Relaxed structures from a DFT study of Cl2 adsorbed on bare α-quartz SiO2(0001), closed by siloxane bridges

They can include metastable forms and reference structures, such as a clean host or a free molecule. Learned potentials proposed many of the starting structures, and made any amorphous part.

A slab (Cl2H14O77Si35), relaxed in r2SCAN+rVV10 with the first 56 atoms held:
128
Lattice="12.8783 0 0 -6.4392 11.153 0 0 0 25" pbc="T T F"
O 4.898 0.035 5
H 0.004 0.703 5.009
O 0.299 1.628 5
H 8.283 2.296 5.009
O 8.578 3.221 5
H 3.683 3.89 5.009
O 3.978 4.815 5
H -0.916 5.483 5.009
O -0.621 6.408 5
H 7.363 7.076 5.009
O 7.658 8.001 5
H 2.764 8.669 5.009
O 3.058 9.595 5
H -1.836 10.263 5.009
H 6.634 0.006 5.192
H 2.035 1.599 5.192
H 10.314 3.192 5.192
H 5.714 4.786 5.192
H 1.115 6.379 5.192
H -3.485 7.972 5.192
H 4.794 9.565 5.192
O 7.541 0.274 5.441
O 2.942 1.867 5.441
O -1.658 3.46 5.441
O 6.621 5.053 5.441
O 2.022 6.647 5.441
O -2.578 8.24 5.441
O 5.701 9.833 5.441
Si 4.106 0.968 6.098
Si -0.493 2.562 6.098
Si 7.786 4.155 6.098
Si 3.187 5.748 6.098
Si -1.413 7.341 6.098
Si 6.866 8.935 6.098
Si 2.267 10.528 6.098
O 9.677 0.513 6.697
O 5.077 2.107 6.697
O 0.478 3.7 6.697
O 8.757 5.293 6.697
O 4.157 6.887 6.697
O -0.442 8.48 6.697
O -5.042 10.073 6.697
O -0.869 1.538 7.291
O 7.41 3.131 7.291
O 2.81 4.724 7.291
O -1.789 6.317 7.291
O 6.49 7.911 7.291
O 1.891 9.504 7.291
O -2.709 11.097 7.291
Si 10.744 0.739 7.89
Si 6.144 2.333 7.89
Si 1.545 3.926 7.89
Si -3.054 5.519 7.89
Si 5.224 7.113 7.89
Si 0.625 8.706 7.89
Si -3.974 10.299 7.89
O 6.545 0.881 8.458
O 1.944 2.474 8.458
O 10.224 4.067 8.458
O 5.622 5.66 8.456
O 1.023 7.253 8.457
O -3.57 8.847 8.455
O 4.705 10.44 8.456
O 10.154 1.574 9.134
O 5.548 3.167 9.131
O 0.953 4.761 9.133
O -3.645 6.355 9.133
O 4.635 7.948 9.134
O 0.035 9.542 9.134
O -4.564 11.134 9.134
Si 1.862 1.481 9.72
Si 10.142 3.074 9.719
Si 5.538 4.666 9.717
Si 0.94 6.26 9.718
Si -3.656 7.856 9.716
Si 4.622 9.449 9.718
Si 0.022 11.042 9.719
O 7.704 0.244 10.69
O 0.551 1.584 10.67
O 3.106 1.838 10.69
O 8.83 3.178 10.67
O -1.493 3.428 10.69
O 4.227 4.774 10.668
O 6.785 5.015 10.684
O -0.371 6.365 10.669
O 2.184 6.614 10.688
O 7.909 7.968 10.662
O -2.413 8.208 10.689
O 3.308 9.555 10.666
O 5.863 9.806 10.689
O -1.29 11.146 10.668
Si 7.83 0.32 12.305
Si 0.508 1.431 12.295
Si 3.232 1.914 12.305
Si 8.787 3.026 12.295
Si -1.366 3.503 12.305
Si 4.189 4.622 12.293
Si 6.915 5.097 12.299
Si -0.414 6.212 12.294
Si 2.311 6.691 12.302
Si 7.868 7.806 12.287
Si -2.288 8.285 12.304
Si 3.266 9.402 12.291
Si 5.991 9.876 12.305
Si -1.333 10.993 12.293
O 8.862 1.475 12.71
O 4.264 3.071 12.709
O -0.336 4.661 12.709
O 7.956 6.251 12.684
O 3.339 7.85 12.705
O -1.257 9.442 12.708
O -5.856 11.032 12.711
O 6.518 8.457 12.847
O 3.76 0.497 12.855
O 6.376 0.599 12.935
O -0.839 2.087 12.856
O 1.778 2.191 12.935
O 7.441 3.683 12.856
O 10.059 3.783 12.936
O 2.843 5.277 12.857
O 5.462 5.382 12.928
O -1.759 6.869 12.857
O 0.858 6.97 12.935
O -3.742 8.564 12.933
O 1.919 10.056 12.855
O 4.537 10.156 12.935
Cl 4.874 7.391 15.694
Cl 6.752 6.756 15.864

A slab (Cl2H14O77Si35), relaxed in r2SCAN+rVV10 with the first 56 atoms held:
128
Lattice="12.8783 0 0 -6.4392 11.153 0 0 0 25" pbc="T T F"
O 4.898 0.035 5
H 0.004 0.703 5.009
O 0.299 1.628 5
H 8.283 2.296 5.009
O 8.578 3.221 5
H 3.683 3.89 5.009
O 3.978 4.815 5
H -0.916 5.483 5.009
O -0.621 6.408 5
H 7.363 7.076 5.009
O 7.658 8.001 5
H 2.764 8.669 5.009
O 3.058 9.595 5
H -1.836 10.263 5.009
H 6.634 0.006 5.192
H 2.035 1.599 5.192
H 10.314 3.192 5.192
H 5.714 4.786 5.192
H 1.115 6.379 5.192
H -3.485 7.972 5.192
H 4.794 9.565 5.192
O 7.541 0.274 5.441
O 2.942 1.867 5.441
O -1.658 3.46 5.441
O 6.621 5.053 5.441
O 2.022 6.647 5.441
O -2.578 8.24 5.441
O 5.701 9.833 5.441
Si 4.106 0.968 6.098
Si -0.493 2.562 6.098
Si 7.786 4.155 6.098
Si 3.187 5.748 6.098
Si -1.413 7.341 6.098
Si 6.866 8.935 6.098
Si 2.267 10.528 6.098
O 9.677 0.513 6.697
O 5.077 2.107 6.697
O 0.478 3.7 6.697
O 8.757 5.293 6.697
O 4.157 6.887 6.697
O -0.442 8.48 6.697
O -5.042 10.073 6.697
O -0.869 1.538 7.291
O 7.41 3.131 7.291
O 2.81 4.724 7.291
O -1.789 6.317 7.291
O 6.49 7.911 7.291
O 1.891 9.504 7.291
O -2.709 11.097 7.291
Si 10.744 0.739 7.89
Si 6.144 2.333 7.89
Si 1.545 3.926 7.89
Si -3.054 5.519 7.89
Si 5.224 7.113 7.89
Si 0.625 8.706 7.89
Si -3.974 10.299 7.89
O 6.542 0.88 8.456
O 1.945 2.474 8.459
O 10.224 4.067 8.458
O 5.623 5.661 8.459
O 1.022 7.253 8.456
O -3.573 8.847 8.457
O 4.706 10.441 8.457
O 10.154 1.574 9.134
O 5.555 3.169 9.134
O 0.951 4.76 9.132
O -3.643 6.354 9.134
O 4.634 7.949 9.134
O 0.035 9.541 9.134
O -4.563 11.134 9.134
Si 1.863 1.481 9.72
Si 10.142 3.074 9.719
Si 5.542 4.668 9.72
Si 0.938 6.259 9.717
Si -3.656 7.854 9.719
Si 4.622 9.449 9.719
Si 0.022 11.041 9.718
O 7.705 0.248 10.687
O 0.551 1.584 10.671
O 3.106 1.837 10.691
O 8.83 3.179 10.669
O -1.493 3.429 10.69
O 4.232 4.773 10.673
O 6.786 5.023 10.691
O -0.373 6.365 10.668
O 2.184 6.609 10.686
O 7.91 7.959 10.668
O -2.413 8.21 10.69
O 3.309 9.56 10.666
O 5.865 9.802 10.691
O -1.29 11.145 10.669
Si 7.831 0.319 12.302
Si 0.508 1.431 12.296
Si 3.232 1.912 12.307
Si 8.789 3.026 12.294
Si -1.366 3.505 12.305
Si 4.188 4.62 12.299
Si 6.913 5.097 12.306
Si -0.411 6.213 12.294
Si 2.313 6.69 12.3
Si 7.868 7.806 12.293
Si -2.286 8.285 12.306
Si 3.266 9.401 12.291
Si 5.99 9.877 12.307
Si -1.332 10.993 12.294
O 8.864 1.474 12.708
O 4.263 3.068 12.713
O -0.335 4.662 12.708
O 7.943 6.255 12.711
O 3.348 7.846 12.688
O -1.256 9.442 12.71
O -5.857 11.033 12.712
O 1.916 10.053 12.849
O 3.761 0.495 12.856
O 6.378 0.599 12.934
O -0.839 2.088 12.856
O 1.778 2.19 12.937
O 7.442 3.682 12.857
O 10.059 3.784 12.935
O 2.841 5.276 12.857
O 5.461 5.376 12.94
O -1.758 6.869 12.857
O 0.86 6.973 12.932
O 6.52 8.46 12.854
O -3.74 8.564 12.935
O 4.536 10.156 12.936
Cl 4.702 7.585 15.729
Cl 3.054 8.682 15.925

A slab (Cl2H14O77Si35), relaxed in r2SCAN+rVV10 with the first 56 atoms held:
128
Lattice="12.8783 0 0 -6.4392 11.153 0 0 0 25" pbc="T T F"
O 4.898 0.035 5
H 0.004 0.703 5.009
O 0.299 1.628 5
H 8.283 2.296 5.009
O 8.578 3.221 5
H 3.683 3.89 5.009
O 3.978 4.815 5
H -0.916 5.483 5.009
O -0.621 6.408 5
H 7.363 7.076 5.009
O 7.658 8.001 5
H 2.764 8.669 5.009
O 3.058 9.595 5
H -1.836 10.263 5.009
H 6.634 0.006 5.192
H 2.035 1.599 5.192
H 10.314 3.192 5.192
H 5.714 4.786 5.192
H 1.115 6.379 5.192
H -3.485 7.972 5.192
H 4.794 9.565 5.192
O 7.541 0.274 5.441
O 2.942 1.867 5.441
O -1.658 3.46 5.441
O 6.621 5.053 5.441
O 2.022 6.647 5.441
O -2.578 8.24 5.441
O 5.701 9.833 5.441
Si 4.106 0.968 6.098
Si -0.493 2.562 6.098
Si 7.786 4.155 6.098
Si 3.187 5.748 6.098
Si -1.413 7.341 6.098
Si 6.866 8.935 6.098
Si 2.267 10.528 6.098
O 9.677 0.513 6.697
O 5.077 2.107 6.697
O 0.478 3.7 6.697
O 8.757 5.293 6.697
O 4.157 6.887 6.697
O -0.442 8.48 6.697
O -5.042 10.073 6.697
O -0.869 1.538 7.291
O 7.41 3.131 7.291
O 2.81 4.724 7.291
O -1.789 6.317 7.291
O 6.49 7.911 7.291
O 1.891 9.504 7.291
O -2.709 11.097 7.291
Si 10.744 0.739 7.89
Si 6.144 2.333 7.89
Si 1.545 3.926 7.89
Si -3.054 5.519 7.89
Si 5.224 7.113 7.89
Si 0.625 8.706 7.89
Si -3.974 10.299 7.89
O 6.544 0.881 8.457
O 1.945 2.474 8.457
O 10.224 4.066 8.454
O 5.623 5.661 8.457
O 1.026 7.254 8.457
O -3.575 8.846 8.457
O 4.705 10.439 8.456
O 10.155 1.573 9.134
O 5.554 3.168 9.134
O 0.954 4.761 9.134
O -3.644 6.354 9.134
O 4.633 7.947 9.134
O 0.033 9.541 9.133
O -4.564 11.134 9.134
Si 1.863 1.481 9.718
Si 10.141 3.075 9.717
Si 5.541 4.668 9.719
Si 0.942 6.261 9.719
Si -3.658 7.854 9.719
Si 4.621 9.448 9.717
Si 0.021 11.041 9.718
O 7.704 0.24 10.689
O 0.55 1.586 10.667
O 3.106 1.837 10.689
O 8.828 3.182 10.665
O -1.494 3.433 10.686
O 4.229 4.774 10.668
O 6.784 5.024 10.689
O -0.37 6.368 10.668
O 2.186 6.616 10.689
O 7.908 7.959 10.668
O -2.415 8.21 10.689
O 3.309 9.554 10.666
O 5.864 9.803 10.689
O -1.291 11.147 10.668
Si 7.83 0.32 12.304
Si 0.507 1.436 12.293
Si 3.232 1.913 12.304
Si 8.786 3.028 12.291
Si -1.368 3.508 12.302
Si 4.187 4.62 12.293
Si 6.911 5.098 12.304
Si -0.413 6.215 12.293
Si 2.312 6.69 12.304
Si 7.867 7.806 12.294
Si -2.288 8.286 12.304
Si 3.262 9.398 12.29
Si 5.995 9.878 12.302
Si -1.333 10.994 12.293
O 8.864 1.476 12.701
O 4.264 3.068 12.707
O -0.336 4.663 12.706
O 7.943 6.255 12.708
O 3.344 7.848 12.706
O -1.256 9.443 12.707
O -5.858 11.037 12.709
O -0.841 2.09 12.849
O 3.759 0.496 12.854
O 6.376 0.6 12.933
O 1.778 2.194 12.933
O 7.438 3.681 12.852
O 10.056 3.787 12.931
O 2.84 5.275 12.855
O 5.457 5.379 12.934
O -1.76 6.87 12.854
O 0.858 6.973 12.934
O 6.519 8.462 12.854
O -3.742 8.565 12.934
O 1.921 10.057 12.856
O 4.537 10.158 12.932
Cl 10.702 0.273 15.46
Cl 10.542 1.182 17.23

A slab (Cl2H14O77Si35), relaxed in r2SCAN+rVV10 with the first 56 atoms held:
128
Lattice="12.8783 0 0 -6.4392 11.153 0 0 0 25" pbc="T T F"
O 4.898 0.035 5
H 0.004 0.703 5.009
O 0.299 1.628 5
H 8.283 2.296 5.009
O 8.578 3.221 5
H 3.683 3.89 5.009
O 3.978 4.815 5
H -0.916 5.483 5.009
O -0.621 6.408 5
H 7.363 7.076 5.009
O 7.658 8.001 5
H 2.764 8.669 5.009
O 3.058 9.595 5
H -1.836 10.263 5.009
H 6.634 0.006 5.192
H 2.035 1.599 5.192
H 10.314 3.192 5.192
H 5.714 4.786 5.192
H 1.115 6.379 5.192
H -3.485 7.972 5.192
H 4.794 9.565 5.192
O 7.541 0.274 5.441
O 2.942 1.867 5.441
O -1.658 3.46 5.441
O 6.621 5.053 5.441
O 2.022 6.647 5.441
O -2.578 8.24 5.441
O 5.701 9.833 5.441
Si 4.106 0.968 6.098
Si -0.493 2.562 6.098
Si 7.786 4.155 6.098
Si 3.187 5.748 6.098
Si -1.413 7.341 6.098
Si 6.866 8.935 6.098
Si 2.267 10.528 6.098
O 9.677 0.513 6.697
O 5.077 2.107 6.697
O 0.478 3.7 6.697
O 8.757 5.293 6.697
O 4.157 6.887 6.697
O -0.442 8.48 6.697
O -5.042 10.073 6.697
O -0.869 1.538 7.291
O 7.41 3.131 7.291
O 2.81 4.724 7.291
O -1.789 6.317 7.291
O 6.49 7.911 7.291
O 1.891 9.504 7.291
O -2.709 11.097 7.291
Si 10.744 0.739 7.89
Si 6.144 2.333 7.89
Si 1.545 3.926 7.89
Si -3.054 5.519 7.89
Si 5.224 7.113 7.89
Si 0.625 8.706 7.89
Si -3.974 10.299 7.89
O 6.543 0.882 8.461
O 1.946 2.475 8.458
O 10.221 4.066 8.457
O 5.624 5.662 8.46
O 1.027 7.255 8.458
O -3.575 8.847 8.459
O 4.705 10.441 8.459
O 10.153 1.575 9.133
O 5.552 3.17 9.132
O 0.954 4.762 9.133
O -3.643 6.355 9.134
O 4.63 7.948 9.132
O 0.035 9.542 9.133
O -4.565 11.135 9.132
Si 1.863 1.481 9.719
Si 10.14 3.074 9.719
Si 5.541 4.668 9.721
Si 0.943 6.262 9.719
Si -3.657 7.854 9.72
Si 4.62 9.447 9.719
Si 0.022 11.041 9.721
O 7.704 0.242 10.692
O 0.55 1.586 10.668
O 3.108 1.834 10.688
O 8.829 3.177 10.671
O -1.495 3.432 10.689
O 4.229 4.773 10.671
O 6.785 5.021 10.692
O -0.37 6.371 10.666
O 2.185 6.614 10.692
O 7.91 7.957 10.671
O -2.414 8.211 10.692
O 3.309 9.553 10.67
O 5.865 9.797 10.689
O -1.29 11.143 10.672
Si 7.831 0.318 12.308
Si 0.508 1.432 12.293
Si 3.232 1.912 12.304
Si 8.788 3.026 12.296
Si -1.367 3.504 12.304
Si 4.187 4.62 12.297
Si 6.912 5.096 12.307
Si -0.413 6.214 12.29
Si 2.312 6.691 12.307
Si 7.867 7.805 12.296
Si -2.288 8.285 12.307
Si 3.268 9.4 12.296
Si 5.993 9.877 12.303
Si -1.333 10.993 12.297
O 8.862 1.474 12.712
O 4.263 3.068 12.71
O -0.335 4.662 12.702
O 7.943 6.254 12.711
O 3.342 7.849 12.71
O -1.258 9.442 12.714
O -5.85 11.032 12.703
O -0.844 2.083 12.847
O 3.759 0.496 12.857
O 6.377 0.597 12.938
O 1.777 2.197 12.928
O 7.441 3.681 12.858
O 10.058 3.785 12.937
O 2.841 5.276 12.859
O 5.458 5.377 12.938
O -1.759 6.868 12.856
O 0.857 6.97 12.937
O 6.52 8.461 12.858
O -3.742 8.562 12.939
O 1.922 10.056 12.858
O 4.54 10.158 12.935
Cl 0.142 3.316 15.892
Cl 0.421 1.347 15.966
